Relaxed point defects in MgTaN2 (I41/amd)

Each is one defect in a periodic cell, named by the atoms that it adds and removes. Nearby atoms may have rearranged, and its site needn't be the most stable one. Unless it was free, the lattice is the bulk crystal's, which may come from another functional.

One Mg vacancy (Mg19N40Ta20), relaxed in r2SCAN:
79
Lattice="-8.5745 4.2872 0 -4.2872 -8.5745 0 4.2872 0 8.8452" pbc="T T T"
N -4.285 -7.524 1.059
Mg -8.607 -5.345 1.096
Ta -6.336 -3.319 1.085
Ta -2.212 -3.3 1.125
N -8.568 -3.22 1.126
N -4.291 -3.183 1.072
Ta -10.825 -3.134 1.076
N -10.684 -1.056 1.146
Mg -8.54 -1.091 1.125
N -2.151 -1.071 1.065
Mg -0.036 -1.105 1.106
N -6.418 -1.043 1.055
Mg -4.259 -1.025 1.106
N -8.547 1.058 1.133
Ta -6.431 1.097 1.113
N -4.318 1.092 1.139
Ta -2.06 1.159 1.121
N -6.447 3.191 1.072
N -6.455 -5.374 1.159
Ta -4.299 -7.492 3.233
Ta -4.269 -3.262 3.221
Mg -6.401 -5.353 3.317
Mg -2.168 -5.377 3.293
N -8.568 -5.335 3.299
Ta -8.583 -3.262 3.297
N -10.699 -3.219 3.292
N -6.447 -3.225 3.288
N -2.131 -3.211 3.34
N -8.575 -1.101 3.317
Mg -6.423 -1.083 3.271
N -4.285 -1.115 3.328
Mg -2.152 -1.064 3.281
N -0.019 -1.027 3.287
N -6.43 1.074 3.283
N -2.162 1.076 3.348
Mg -6.439 3.225 3.287
Ta -0.047 -3.184 3.365
Ta -4.241 1.105 3.379
N -4.274 -5.352 3.463
Ta -8.58 -1.003 5.431
Mg -2.14 -7.481 5.519
N -8.577 -3.21 5.466
Mg -6.435 -3.197 5.5
N -4.301 -3.237 5.482
Mg -2.178 -3.217 5.536
Ta 0.042 -1.115 5.489
Ta -4.297 -1.02 5.473
Mg -6.43 1.055 5.55
N 0.014 1.102 5.502
N -6.445 3.204 5.48
Ta -4.315 3.162 5.526
N -6.406 -5.373 5.563
Ta -4.297 -5.363 5.581
N -2.126 -5.348 5.585
N 0.007 -3.212 5.565
N -6.433 -1.055 5.552
N -2.165 -1.064 5.566
N -4.293 1.063 5.593
Mg -2.112 1.063 5.561
N 0.006 -5.366 7.611
Mg -0.022 -7.472 7.713
Ta -6.523 -5.29 7.735
N -4.256 -5.346 7.7
N -6.453 -3.229 7.709
N -2.126 -3.202 7.73
N -4.3 -1.102 7.692
N -0.026 -1.064 7.719
Ta 2.167 -1.068 7.71
N -2.137 -7.529 7.761
Mg -4.293 -3.212 7.758
Mg 0.028 -3.231 7.76
N 2.144 -3.191 7.773
Ta -2.104 -1.139 7.762
Mg -4.294 1.037 7.778
N -2.146 1.071 7.811
Mg 0.01 1.084 7.76
N -4.285 3.228 7.766
Ta -2.054 -5.339 7.868
Ta -6.486 -1.1 7.86
